Relaxed point defects in Li2Mo3S4 (P1)

Each is one defect in a periodic cell, named by the atoms that it adds and removes. Nearby atoms may have rearranged, and its site needn't be the most stable one. Unless it was free, the lattice is the bulk crystal's, which may come from another functional.

One S vacancy (Li16Mo24S31), relaxed in r2SCAN:
71
Lattice="-5.556 -6.0664 -6.6474 6.5503 -7.2835 6.6575 -14.3602 13.3494 -0.0133" pbc="T T T"
Li -15.737 3.371 -6.36
Mo -9.283 -0.551 -4.982
Mo -16.448 6.137 -4.986
Li -5.906 -3.589 -4.059
Li -13.096 3.057 -4.103
S -8.115 -2.539 -4.038
S -15.275 4.148 -4.037
Mo -4.318 -6.425 -3.812
Mo -11.527 0.229 -3.832
Mo -9.316 1.659 -3.532
Mo -16.471 8.343 -3.525
Mo -10.743 4.765 -2.974
Mo -3.065 -8.569 -2.93
Mo -10.265 -1.908 -2.937
Mo -3.559 -1.87 -2.926
Mo -15.226 6.201 -2.651
Mo -8.069 -0.488 -2.644
S -4.25 -4.34 -2.355
S -11.474 2.292 -2.423
S -5.642 -1.064 -1.867
S -12.81 5.61 -1.894
Mo -3.102 -6.368 -1.475
Mo -10.311 0.301 -1.489
Mo -3.593 0.271 -1.493
Mo -10.782 6.972 -1.517
S -0.994 -5.034 -1.284
S -8.191 1.619 -1.316
S -1.871 -8.407 -0.759
Li -5.985 -3.253 -0.838
S -9.078 -1.744 -0.767
Li -13.103 3.395 -0.843
Li -6.399 3.378 -0.827
S -9.559 4.932 -0.801
Li -13.498 10.005 -0.788
Li 0.485 -6.775 0.032
Li -6.163 -6.621 -0.011
Li -13.314 0.132 -0.022
Li -6.663 0.068 -0.026
Li -2.722 -3.745 0.061
Li -9.726 2.791 0.278
Li -3.042 2.774 0.252
S -3.948 -5.771 0.94
S -11.122 0.914 0.941
S -4.42 0.874 0.907
S -11.622 7.574 0.928
S -5.302 -2.442 1.443
S 1.838 -9.099 1.451
S 1.369 -2.42 1.492
S -5.822 4.227 1.472
Mo -3.219 -1.15 1.65
Mo -10.403 5.52 1.659
S -7.868 0.213 2.033
S -1.182 0.2 2.014
S -8.364 6.888 2.007
S -0.704 -6.47 2.059
S -2.058 -3.137 2.546
Li 0.132 -4.215 2.573
Li -7.068 2.473 2.6
S -9.248 3.536 2.617
Mo 1.726 -7.042 2.831
Mo -5.448 -0.376 2.796
Mo -3.238 1.048 3.103
Mo -10.421 7.721 3.124
Mo -1.991 -1.106 3.978
Mo -9.217 5.564 4.006
S 1.778 -4.974 4.242
S -5.398 1.676 4.215
S 0.416 -1.676 4.79
S -6.806 4.981 4.795
S 5.057 -5.685 5.347
S -2.116 0.999 5.315
